Relaxed structures: amorphous SiO2/HfO2 with an oxide layer of 75% Ce and 25% Zr

Each slab has the added oxide between SiO2 below and HfO2 above. Learned potentials melted, quenched and relaxed it. DFT then relaxed only its middle, for up to 12 steps.

A slab (Ce6Hf24O112Si24Zr2), relaxed in r2SCAN:
168
Lattice="10.5 0 0 0 10.5 0 0 0 30" pbc="T T F"
O 6.951 3.549 5.487
O 6.337 0.711 5.556
O 8.089 6.135 5.812
O 4.456 2.57 5.857
O 9.718 8.455 5.869
Si 6.037 2.273 5.998
O 7.079 8.586 6.039
O 1.895 8.942 6.021
O 0.237 0.528 6.164
Si 8.378 7.651 6.404
O 2.039 2.406 6.494
Si 7.242 4.876 6.459
O 3.613 6.975 6.548
Si 0.393 9.435 6.463
O 4.548 9.423 6.528
Si 6.135 9.835 6.478
O 5.799 5.492 6.853
Si 3.227 8.515 6.876
O 9.952 2.892 6.985
Si 0.662 1.818 7.07
Si 3.451 2.865 7.113
O 3.433 4.455 7.395
Si 4.321 5.8 7.419
O 6.229 2.314 7.596
O 8.01 4.345 7.804
O 8.595 7.397 7.992
O 6.647 10.227 7.975
O 0.296 9.447 8.076
Si 8.977 3.139 8.267
O 2.76 8.645 8.45
O 3.767 2.085 8.53
Si 6.831 1.205 8.596
O 0.946 1.65 8.681
O 8.358 1.677 8.698
O 4.397 6.359 8.915
Si 1.286 8.733 9.137
O 0.512 7.299 9.314
Si 9.336 7.338 9.434
O 9.806 3.672 9.539
O 5.866 1.444 9.94
Si 4.425 2.253 9.968
Si 1.612 1.094 10.098
O 4.693 3.853 10.223
O 8.969 5.991 10.239
O 1.466 9.936 10.249
Si 4.381 5.467 10.342
O 8.812 8.631 10.278
O 3.124 1.548 10.71
Si 9.575 4.608 10.82
O 2.953 5.516 11.141
O 0.631 1.741 11.209
O 5.514 6.218 11.212
O 0.453 4.782 11.667
O 8.521 3.914 11.826
Si 8.479 8.684 11.886
O 6.915 8.28 12.146
O 4.204 8.442 12.076
Si 5.497 7.493 12.23
Si 1.857 5.278 12.31
O 9.481 7.595 12.516
O 8.704 10.161 12.551
Ce 0.269 0.907 13.058
O 1.501 6.674 13.054
O 6.514 3.432 13.438
Si 8.109 3.801 13.394
O 1.805 10.052 13.35
O 2.302 4.33 13.547
O 5.278 6.9 13.742
Ce 2.896 8.34 13.833
O 8.928 2.528 14.065
O 8.349 5.288 14.071
Zr 10.1 6.708 14.169
O 4.084 2.832 14.521
Ce 7.551 0.352 14.611
O 1.349 2.273 14.784
Si 5.64 3.205 14.828
Si 2.581 3.359 14.849
O 9.902 0.279 14.955
O 8.78 8.033 15.047
O 0.895 7.919 15.235
O 6.206 9.403 15.188
Ce 6.672 6.546 15.34
O 6.292 1.837 15.428
O 5.793 4.582 15.668
O 10.459 5.205 15.726
O 3.64 8.38 15.806
Ce 10.155 2.059 16.369
O 2.585 3.895 16.403
Ce 10.154 9.067 16.467
O 8.38 0.391 16.807
O 8.424 3.756 16.763
Zr 4.972 9.375 16.81
Si 9.353 5.11 16.864
O 8.554 6.514 17.046
O 0.803 0.365 17.157
O 3.853 0.496 17.183
O 6.092 7.431 17.161
Hf 2.683 4.044 18.403
O 9.766 4.777 18.41
Hf 2.443 0.17 18.518
O 3.998 5.725 18.549
O 8.997 8.985 18.518
O 9.384 2.027 18.588
O 1.258 8.781 18.585
O 3.823 8.861 18.613
O 6.436 9.392 18.58
O 6.746 2.017 18.735
O 1.744 2.185 18.672
O 1.503 5.637 18.683
Hf 7.58 7.423 18.659
Hf 7.993 0.344 18.859
O 6.932 5.424 18.864
Hf 8.005 3.656 19.003
Hf 2.713 7.237 19.143
O 4.211 3.554 19.701
O 4.084 0.447 20.008
O 9.329 7.076 20.026
Hf 5.32 5.482 20.096
Hf 10.413 8.91 20.142
Hf 0.232 2.031 20.171
Hf 5.363 1.983 20.219
Hf 0.062 5.432 20.184
Hf 5.169 9.125 20.213
O 9.396 0.225 20.325
O 1.391 0.223 20.509
O 9.326 3.705 20.544
O 6.569 7.405 20.468
O 1.42 3.801 20.606
O 4.097 7.261 20.581
O 6.625 0.243 20.673
O 6.577 3.744 20.677
O 1.334 7.261 20.684
O 0.221 2.014 22.282
O 5.47 2.014 22.289
O 0.221 5.515 22.283
O 5.471 5.514 22.289
O 0.222 9.013 22.284
O 5.472 9.013 22.288
O 2.749 2.009 22.484
O 7.997 2.009 22.484
O 2.749 5.509 22.482
O 7.998 5.51 22.483
O 2.75 9.009 22.48
O 7.999 9.008 22.484
Hf 1.637 0.259 22.768
Hf 6.886 0.258 22.773
Hf 1.636 3.759 22.767
Hf 6.885 3.759 22.773
Hf 1.636 7.259 22.766
Hf 6.885 7.259 22.773
Hf 4.222 2.008 23.873
Hf 9.474 2.008 23.868
Hf 4.221 5.508 23.873
Hf 9.473 5.509 23.869
Hf 4.221 9.007 23.872
Hf 9.474 9.007 23.87
O 0.269 0.263 24.24
O 5.517 0.261 24.245
O 0.269 3.76 24.239
O 5.517 3.761 24.247
O 0.269 7.262 24.241
O 5.517 7.262 24.247
O 3.077 0.258 24.295
O 8.329 0.258 24.296
O 3.076 3.76 24.295
O 8.329 3.759 24.295
O 3.076 7.259 24.294
O 8.328 7.258 24.297

A slab (Ce6Hf24O112Si24Zr2), relaxed in r2SCAN:
168
Lattice="10.5 0 0 0 10.5 0 0 0 29" pbc="T T F"
O 7.549 8.555 5.057
O 9.002 6.321 5.239
O 10.416 8.448 5.194
O 5.518 10.246 5.402
O 6.22 2.295 5.589
Si 8.935 7.883 5.598
O 3.552 1.296 5.699
O 8.865 1.651 5.782
O 2.268 9.375 5.811
O 0.997 1.225 5.927
O 2.024 6.709 5.851
O 8.237 4.099 6.048
O 0.493 4.634 5.997
Si 5.123 1.172 6.079
Si 1.264 8.144 6.098
Si 6.49 9.203 6.136
Si 2.34 0.419 6.333
Si 7.66 2.62 6.301
Si 9.44 5.14 6.267
Si 1.809 5.321 6.718
Si 10.136 1.412 6.752
O 3.163 4.462 7.02
O 5.609 8.139 6.992
O 8.773 8.165 7.207
O 7.305 10.165 7.184
O 9.89 0.076 7.63
O 0.75 8.021 7.647
O 5.156 1.197 7.717
O 9.471 5.821 7.745
O 10.246 2.674 7.781
O 2.434 0.303 7.943
O 7.465 2.416 7.905
Si 8.641 9.618 7.909
O 1.423 5.681 8.271
O 5.323 3.706 8.417
Si 4.047 4.688 8.412
O 4.529 6.225 8.423
Si 0.167 6.698 8.443
Si 5.025 7.752 8.468
Si 6.013 2.256 8.614
O 3.753 8.69 8.884
Si 2.874 9.961 9.26
Si 9.902 3.157 9.409
O 6.203 7.966 9.496
O 8.399 9.332 9.474
O 3.33 4.209 9.749
O 0.83 3.698 9.931
O 8.966 4.515 9.881
O 10.248 6.94 9.954
O 3.851 0.436 10.137
O 6.125 1.732 10.14
O 9.325 2.059 10.416
O 1.745 9.562 10.362
Si 7.378 8.563 10.532
Si 9.095 5.924 10.682
Si 2.166 3.868 10.781
O 7.773 6.83 10.827
Si 5.282 0.572 10.933
O 6.199 9.736 11.116
O 2.36 2.53 11.655
O 2.198 5.153 11.805
Ce 1.294 7.313 11.908
O 8.399 8.821 11.941
O 9.834 5.911 12.133
Ce 2.129 0.482 12.173
O 4.738 0.936 12.399
Ce 8.631 2.387 12.544
O 10.021 0.494 12.755
O 7.46 4.38 12.899
O 3.176 9.293 13
O 0.592 8.732 13.116
Si 8.82 9.932 13.08
O 7.576 0.516 13.165
O 4.91 4.279 13.283
O 6.228 7.701 13.427
Ce 8.008 6.713 13.542
Hf 3.138 4.933 13.749
Ce 5.526 9.74 13.729
O 2.166 6.822 13.78
O 9.665 3.187 14.139
Si 6.327 4.19 14.09
O 1.972 3.475 14.401
O 8.679 9.006 14.445
O 2.056 0.669 14.482
Zr 1.978 8.862 14.727
O 6.513 2.8 14.872
O 6.75 5.39 15.149
O 9.484 6.391 15.152
Si 2.14 2.101 15.296
O 4.054 5.582 15.338
O 5.525 0.233 15.383
Ce 10.144 4.339 15.831
O 3.509 8.191 15.766
O 3.561 2.224 16.034
O 0.685 9.077 16.244
O 0.945 2.255 16.376
Si 3.567 6.673 16.403
Hf 9.098 8.351 16.39
Zr 5.451 2.021 16.481
O 2.032 6.175 16.744
O 8.45 4.207 17.111
O 7.606 7.294 17.173
Hf 6.852 5.462 17.332
O 8.686 9.825 17.521
O 4.673 6.721 17.61
O 5.515 3.881 17.718
O 5.484 0.791 17.979
O 0.376 4.171 18.045
O 10.186 7.454 18.005
Hf 0.944 9.359 18.308
Hf 1.259 2.148 18.434
O 2.452 0.202 18.49
O 10.488 0.638 18.471
Hf 1.256 6.04 18.626
O 3.087 2.574 19.03
O 2.243 7.895 18.955
O 7.874 5.582 19.206
O 8.182 2.176 19.291
Hf 8.705 0.212 19.41
Hf 4.221 0.626 19.445
Hf 9.139 3.885 19.438
Hf 4.435 3.986 19.519
O 2.9 5.43 19.47
Hf 4.116 7.351 19.544
Hf 8.775 7.442 19.602
O 7.678 9.034 19.849
O 4.799 9.205 19.922
O 5.343 5.79 20.047
O 10.293 9.121 19.982
O 5.298 2.262 20.131
O 0.207 2.616 20.051
O 10.341 5.794 20.059
O 3.989 0.486 21.665
O 9.24 0.485 21.657
O 3.984 3.989 21.667
O 9.236 3.993 21.657
O 3.985 7.486 21.667
O 9.236 7.485 21.657
O 1.266 0.482 21.856
O 6.514 0.484 21.858
O 1.264 3.981 21.859
O 6.511 3.985 21.862
O 1.264 7.481 21.861
O 6.513 7.484 21.863
Hf 0.154 2.23 22.141
Hf 0.15 5.731 22.144
Hf 0.153 9.23 22.142
Hf 5.401 2.233 22.151
Hf 5.399 5.735 22.152
Hf 5.402 9.235 22.15
Hf 2.736 0.48 23.248
Hf 7.99 0.482 23.243
Hf 7.989 3.984 23.245
Hf 7.99 7.482 23.246
Hf 2.734 3.98 23.251
Hf 2.736 7.48 23.251
O 4.032 2.234 23.622
O 9.284 2.236 23.611
O 4.029 5.735 23.625
O 9.282 5.736 23.618
O 4.031 9.233 23.622
O 9.284 9.233 23.613
O 1.589 2.229 23.672
O 6.844 2.233 23.672
O 1.588 5.729 23.674
O 6.842 5.734 23.675
O 1.589 9.232 23.673
O 6.843 9.235 23.673

A slab (Ce6Hf24O112Si24Zr2), relaxed in r2SCAN:
168
Lattice="10.5 0 0 0 10.5 0 0 0 29" pbc="T T F"
O 5.884 4.93 5.039
O 6.747 2.186 5.125
O 7.482 9.965 5.191
O 4.007 6.961 5.324
O 6.456 7.503 5.337
O 4.28 2.982 5.488
O 2.08 8.963 5.531
O 2.395 1.121 5.607
Si 5.82 3.424 5.695
O 1.711 3.65 5.691
O 1.597 6.34 5.661
Si 5.43 6.338 5.767
Si 7.099 0.85 5.992
Si 2.645 7.499 6.013
O 8.898 7.745 6.05
Si 7.484 8.54 6.003
Si 2.865 2.581 6.128
O 9.919 5.189 6.111
Si 1.023 4.974 6.302
Si 1.762 10.338 6.362
O 0.201 0.15 6.691
O 5.765 0.5 6.891
Si 9.241 6.435 6.94
O 8.332 1.097 7.012
O 6.34 3.605 7.236
O 5.428 6.012 7.382
O 7.943 5.783 7.631
O 2.886 7.628 7.618
O 7.07 8.876 7.551
O 3.097 2.569 7.727
Si 9.657 0.679 7.822
O 2.472 10.2 7.806
O 1.308 4.886 7.904
Si 6.574 5.019 8.019
O 10.321 6.966 8.061
Si 6.027 9.979 8.142
Si 3.154 8.936 8.54
O 10.076 2.051 8.616
O 4.735 9.194 8.67
O 9.357 10.011 8.888
Si 0.499 5.78 8.979
Si 3.148 2.702 9.338
O 6.447 0.402 9.411
O 10.043 4.595 9.562
O 6.547 4.796 9.609
Si 0.039 3.035 9.815
O 3.926 1.359 9.87
O 1.659 2.865 9.94
O 4.077 3.938 9.911
O 1.328 6.449 10.148
O 8.458 7.714 10.095
O 2.676 8.681 10.054
Si 9.216 9.153 10.266
Si 5.417 1.078 10.46
Si 5.51 4.047 10.694
O 0.215 8.828 10.77
Si 1.514 7.894 10.877
O 5.985 2.506 10.987
O 9.828 2.784 11.254
O 5.864 7.922 11.418
O 8.46 9.985 11.424
Ce 7.495 6.471 11.51
O 5.254 0.104 11.76
O 5.799 4.976 11.957
O 9.191 5.232 12.448
O 1.829 7.562 12.398
Si 5.325 9.048 12.382
Si 9.955 3.79 12.548
O 1.026 3.888 12.902
O 3.938 8.945 13.147
O 8.435 7.742 13.181
Hf 8.352 9.791 13.385
O 7.331 1.107 13.543
O 6.288 9.265 13.691
O 3.679 2.671 13.802
O 9.127 3.097 13.785
O 10.194 10.334 13.872
Ce 4.944 1.168 14.076
Hf 2.605 7.895 14.166
Si 7.886 2.314 14.445
Zr 2.257 4.126 14.46
O 2.882 6.015 14.64
O 6.475 3.098 14.739
Ce 9.378 6.554 14.805
O 0.649 8.096 14.859
Si 0.629 9.755 15.041
O 2.263 9.958 14.962
O 6.216 6.698 15.1
O 0.334 5.004 15.192
O 7.935 9.513 15.617
O 8.582 1.807 15.809
Zr 6.001 4.845 15.763
Hf 6.069 8.604 15.795
O 4.971 10.436 15.77
O 1.695 2.872 15.946
O 8.175 4.943 15.975
O 4.027 4.293 16.27
O 3.975 8.064 16.314
Ce 9.999 3.496 16.546
O 0.196 10.26 16.478
O 9.243 7.258 16.77
Hf 8.777 0.174 17.177
Ce 3.057 10.08 17.238
Hf 2.932 3.082 17.639
O 6.315 5.118 17.724
Ce 2.956 6.433 17.744
O 6.722 8.012 17.678
O 1.37 4.744 17.806
O 7.051 0.819 17.857
O 4.423 1.808 17.886
O 1.752 8.241 17.898
Hf 8.141 6.255 18.041
O 1.947 1.285 18.094
O 9.744 1.866 18.065
O 9.199 4.51 18.415
O 4.518 9.794 18.826
O 9.676 9.893 18.929
O 3.695 4.375 18.976
Hf 5.791 1.146 19.232
O 4.396 6.822 19.197
O 9.577 6.775 19.422
Hf 0.39 8.347 19.44
Hf 0.487 1.155 19.451
Hf 5.503 4.833 19.546
Hf 0.313 4.96 19.536
Hf 5.779 8.332 19.453
O 6.404 3.037 19.896
O 1.584 6.522 19.93
O 6.87 6.472 19.925
O 1.181 3.066 19.951
O 1.539 9.978 20.026
O 6.777 9.977 20.064
O 0.309 1.285 21.618
O 5.56 1.282 21.62
O 0.305 4.772 21.628
O 5.556 4.771 21.622
O 0.307 8.271 21.618
O 5.558 8.272 21.616
O 2.833 1.275 21.809
O 8.083 1.278 21.816
O 2.83 4.771 21.822
O 8.081 4.775 21.825
O 2.829 8.269 21.806
O 8.08 8.276 21.813
Hf 1.713 3.022 22.108
Hf 6.965 3.026 22.11
Hf 1.713 6.519 22.107
Hf 6.965 6.524 22.105
Hf 1.717 10.023 22.095
Hf 6.968 10.027 22.103
Hf 4.299 1.272 23.199
Hf 9.553 1.276 23.203
Hf 4.301 4.77 23.205
Hf 9.549 4.774 23.211
Hf 4.298 8.269 23.195
Hf 9.549 8.275 23.2
O 0.341 3.022 23.582
O 3.15 3.018 23.634
O 5.589 3.024 23.579
O 8.401 3.025 23.639
O 0.34 6.527 23.579
O 3.151 6.525 23.631
O 5.589 6.523 23.571
O 8.399 6.53 23.633
O 0.341 10.027 23.562
O 3.15 10.02 23.62
O 5.589 10.023 23.567
O 8.402 10.025 23.631

A slab (Ce6Hf24O112Si24Zr2), relaxed in r2SCAN:
168
Lattice="10.5 0 0 0 10.5 0 0 0 30" pbc="T T F"
O 0.84 8.941 5.498
O 9.098 7.178 5.741
O 5.346 7.885 5.817
O 3.725 9.862 5.762
O 8.989 4.465 6.003
O 6.382 10.398 5.952
O 1.665 0.791 6.065
O 8.192 1.866 6.158
O 2.261 3.598 6.23
O 4.191 5.452 6.194
O 6.791 5.821 6.218
Si 2.143 9.735 6.203
Si 9.937 8.491 6.277
Si 5.168 9.394 6.385
O 8.937 9.77 6.367
Si 8.383 5.905 6.487
Si 5.375 6.476 6.616
Si 7.77 0.373 6.666
Si 1.586 2.216 6.827
Si 9.028 3.075 6.855
O 0.037 2.566 7.033
Si 2.922 4.879 7.021
O 1.899 6.135 7.26
O 2.336 8.826 7.564
O 10.449 7.977 7.732
Si 1.474 7.513 8.04
O 5.347 9.317 8.014
O 8.534 5.994 8.113
O 2.355 1.893 8.214
O 5.153 6.781 8.213
O 7.542 0.557 8.262
O 8.458 3.424 8.353
O 3.437 4.273 8.452
Si 5.214 8.133 9.129
Si 8.52 4.809 9.223
Si 2.932 2.97 9.267
O 1.657 7.32 9.618
Si 7.93 0.683 9.839
O 4.309 2.271 9.825
O 3.915 8.554 10.006
O 9.582 0.947 10.095
O 6.398 7.759 10.131
O 7.194 4.833 10.162
O 9.794 5.035 10.229
O 1.437 9.883 10.198
Si 2.355 8.556 10.42
O 6.825 1.597 10.54
O 2.033 3.432 10.547
O 7.981 9.679 10.478
Si 0.289 0.279 10.979
Si 5.145 1.983 11.206
Si 7.417 8.396 11.183
O 5.028 0.368 11.685
Si 6.815 4.54 11.715
O 1.081 1.426 11.755
O 5.819 3.321 11.938
O 8.458 7.344 11.854
O 2.308 8.034 11.945
Si 2.136 2.624 11.996
O 10.22 9.771 12.15
Ce 9.905 5.632 12.226
O 3.651 2.264 12.285
O 6.154 5.86 12.442
O 8.275 4.407 12.506
O 6.513 8.842 12.509
Si 5.495 10.088 12.976
O 1.432 3.507 13.218
Si 0.009 9.581 13.724
Ce 2.946 7.353 13.776
O 4.36 9.254 13.835
O 6.353 0.563 13.961
O 1.237 5.698 14.023
Ce 6.89 7.047 14.024
O 0.822 8.22 14.115
O 0.878 0.327 14.272
O 9.008 6.346 14.45
O 9.146 9.376 14.57
O 4.767 6.429 14.703
Si 1.492 4.11 14.8
Zr 7.774 0.221 15.294
O 6.773 8.785 15.277
O 9.349 1.504 15.475
Si 0.455 1.221 15.563
O 1.462 2.529 15.559
O 2.962 4.375 15.562
Ce 0.07 6.785 15.727
O 3.865 0.917 15.966
O 0.395 4.667 16.015
O 2.512 7.179 15.972
Ce 4.813 9.562 16.178
Hf 4.095 5.935 16.563
Hf 3.572 2.654 16.711
O 6.495 0.432 16.849
O 0.847 0.421 16.888
O 5.091 4.107 16.86
O 5.317 7.513 16.966
O 9.957 6.215 18.233
O 2.3 2.605 18.325
O 4.728 2.214 18.473
Ce 0.618 4.163 18.465
O 4.705 9.535 18.498
O 10.103 2.249 18.617
O 4.621 5.824 18.638
O 7.151 5.823 18.63
O 2.031 5.991 18.574
O 9.984 9.219 18.617
O 7.261 2.417 18.722
O 2.001 9.236 18.771
O 7.202 9.284 18.78
Hf 0.639 0.414 18.855
Hf 6.086 0.632 18.939
Hf 5.951 4.079 18.863
Zr 5.922 7.608 18.938
Hf 0.716 7.623 19.141
Hf 3.37 2.358 20.148
O 9.719 4.22 20.147
Hf 8.529 5.875 20.129
Hf 8.678 2.368 20.155
Hf 3.301 5.806 20.2
Hf 8.611 9.311 20.197
Hf 3.421 9.436 20.174
O 4.551 4.035 20.34
O 4.473 7.665 20.346
O 9.728 0.543 20.374
O 4.559 0.646 20.43
O 1.991 0.704 20.488
O 9.764 7.535 20.521
O 7.266 0.618 20.618
O 2.007 4.101 20.557
O 7.243 4.146 20.618
O 7.232 7.543 20.637
O 1.991 7.515 20.7
O 3.137 2.349 22.294
O 8.386 2.361 22.286
O 8.389 5.847 22.286
O 3.139 5.855 22.293
O 8.384 9.348 22.285
O 3.135 9.352 22.294
O 0.612 2.354 22.48
O 5.86 2.354 22.481
O 0.615 5.855 22.485
O 5.862 5.852 22.479
O 0.609 9.354 22.48
O 5.858 9.354 22.481
Hf 1.729 0.603 22.776
Hf 6.975 0.604 22.769
Hf 1.732 4.103 22.776
Hf 6.983 4.103 22.771
Hf 1.731 7.604 22.778
Hf 6.978 7.603 22.768
Hf 4.397 2.351 23.876
Hf 9.644 2.353 23.87
Hf 4.399 5.851 23.874
Hf 9.644 5.851 23.872
Hf 4.394 9.351 23.877
Hf 9.642 9.351 23.869
O 3.103 0.602 24.248
O 8.352 0.604 24.234
O 3.108 4.104 24.246
O 8.355 4.105 24.247
O 3.106 7.604 24.25
O 8.354 7.6 24.238
O 0.292 0.603 24.298
O 5.545 0.603 24.301
O 0.297 4.101 24.3
O 5.55 4.102 24.299
O 0.294 7.604 24.302
O 5.548 7.601 24.297

A slab (Ce6Hf24O112Si24Zr2), relaxed in r2SCAN:
168
Lattice="10.5 0 0 0 10.5 0 0 0 30" pbc="T T F"
O 9.739 0.756 5.412
O 1.187 9.284 5.541
O 9.006 8.667 5.739
O 8.738 3.546 5.838
O 8.251 6.157 5.823
Si 10.173 9.781 5.998
O 3.973 8.956 6.141
O 2.245 6.961 6.198
O 6.047 0.08 6.256
Si 9.345 2.083 6.322
O 5.645 2.652 6.348
O 3.972 4.904 6.347
O 6.487 8.022 6.41
Si 2.411 8.58 6.413
Si 8.047 7.609 6.537
Si 8.325 4.835 6.76
Si 5.438 9.182 6.816
O 3.032 2.526 6.866
O 0.265 2.458 6.988
Si 4.377 3.445 6.98
Si 6.451 1.424 7.06
Si 2.793 5.747 7.127
O 8.058 1.578 7.183
Si 1.647 2.975 7.621
O 1.712 4.614 7.598
O 6.914 4.845 7.607
O 10.213 9.863 7.619
O 9.506 5.06 7.873
O 2.159 9.079 7.949
O 8.411 7.379 8.145
O 3.34 6.514 8.439
O 4.755 3.789 8.54
O 0.404 7.352 8.542
O 5.422 9.258 8.459
O 5.941 1.275 8.593
Si 0.667 8.96 8.563
Si 9.608 6.411 8.771
O 1.731 2.239 9.05
Si 6.05 4.673 8.988
Si 5.375 0.04 9.528
O 5.605 6.099 9.629
Si 4.287 6.995 9.618
O 9.451 2.492 9.832
O 7.055 3.912 9.976
O 0.754 9.506 10.051
O 3.949 0.186 10.221
Si 0.575 2.485 10.223
O 9.53 6.043 10.309
Si 8.207 3.081 10.762
O 0.807 4.008 10.765
O 3.882 7.877 10.793
O 6.398 10.224 10.781
O 0.812 1.32 11.308
Si 10.151 4.995 11.378
Si 0.519 10.219 11.477
O 7.458 1.956 11.58
O 8.913 4.07 11.833
O 9.479 9.906 11.814
Si 6.621 0.704 12.108
Ce 3.831 9.787 12.28
O 0.287 5.867 12.541
O 1.522 9.667 12.637
O 5.164 0.981 12.709
O 7.453 0.015 13.299
Si 8.944 9.91 13.354
O 2.571 5.332 13.755
O 4.61 8.423 13.77
Si 0.962 5.433 13.936
O 8.794 8.413 13.924
O 10.024 0.267 14.191
O 3.223 0.196 14.342
O 0.449 4.014 14.496
O 5.084 5.026 14.547
O 7.768 5.501 14.734
Si 3.532 5.038 15.045
O 0.543 6.642 14.954
Zr 1.276 10.116 14.96
Si 6.345 5.44 15.475
Ce 8.762 7.202 15.613
O 6.184 1.995 15.704
O 3.167 3.578 15.686
Zr 4.491 8.24 15.679
Ce 4.235 1.404 15.777
O 3.342 6.391 15.966
O 2.47 8.756 16.047
O 6.158 6.978 16.067
O 1.761 1.136 16.156
O 10.362 8.976 16.305
Ce 0.777 3.088 16.384
O 5.253 9.898 16.584
O 9.374 1.387 16.702
O 9.275 3.969 16.812
O 6.452 4.427 16.754
Hf 1.313 7.173 16.784
Hf 7.715 2.549 16.864
O 1.52 5.218 17.385
O 9.792 6.595 17.383
Ce 9.359 10.221 18.049
O 7.284 0.995 18.181
O 3.989 0.864 18.461
O 1.275 8.294 18.555
O 7.466 8.856 18.55
O 0.737 0.523 18.715
O 0.665 3.267 18.719
Hf 9.428 4.794 18.675
O 3.981 6.083 18.734
O 4.124 8.788 18.732
Hf 5.768 10.096 18.712
O 7.701 3.418 18.75
O 3.957 3.539 18.807
Ce 5.812 4.899 18.927
Hf 2.475 10.062 19.054
Hf 2.326 4.844 19.234
O 7.931 6.016 19.202
O 0.323 5.698 19.765
O 9.224 0.937 20.147
Hf 7.523 7.678 20.236
O 5.829 0.999 20.28
Hf 0.523 2.021 20.289
Hf 7.597 2.112 20.299
Hf 4.087 2.156 20.252
Hf 4.131 7.456 20.277
Hf 0.758 7.5 20.354
O 2.402 0.983 20.518
O 5.845 6.409 20.505
O 9.416 8.445 20.624
O 5.863 3.508 20.731
O 9.362 3.477 20.709
O 2.473 6.322 20.666
O 5.874 8.907 20.659
O 2.307 3.487 20.788
O 2.394 8.87 20.76
O 0.603 2.376 22.402
O 4.128 2.377 22.405
O 7.616 2.374 22.408
O 0.618 7.626 22.401
O 4.138 7.628 22.398
O 7.628 7.625 22.403
O 0.62 4.902 22.6
O 4.126 4.903 22.601
O 7.622 4.904 22.606
O 0.619 10.154 22.593
O 4.123 10.155 22.591
O 7.622 10.155 22.6
Hf 2.371 3.795 22.885
Hf 5.874 3.79 22.894
Hf 9.368 3.789 22.891
Hf 2.372 9.045 22.878
Hf 5.874 9.041 22.882
Hf 9.37 9.04 22.884
Hf 0.615 1.127 23.985
Hf 4.12 1.126 23.986
Hf 7.618 1.127 23.993
Hf 0.624 6.379 23.986
Hf 4.129 6.381 23.986
Hf 7.626 6.381 23.993
O 2.379 7.679 24.349
O 2.362 2.426 24.352
O 5.868 2.424 24.371
O 9.361 2.424 24.369
O 2.375 5.239 24.409
O 5.873 5.235 24.417
O 9.377 5.234 24.415
O 5.879 7.677 24.361
O 9.375 7.676 24.363
O 2.369 10.486 24.403
O 5.865 10.481 24.409
O 9.371 10.481 24.411
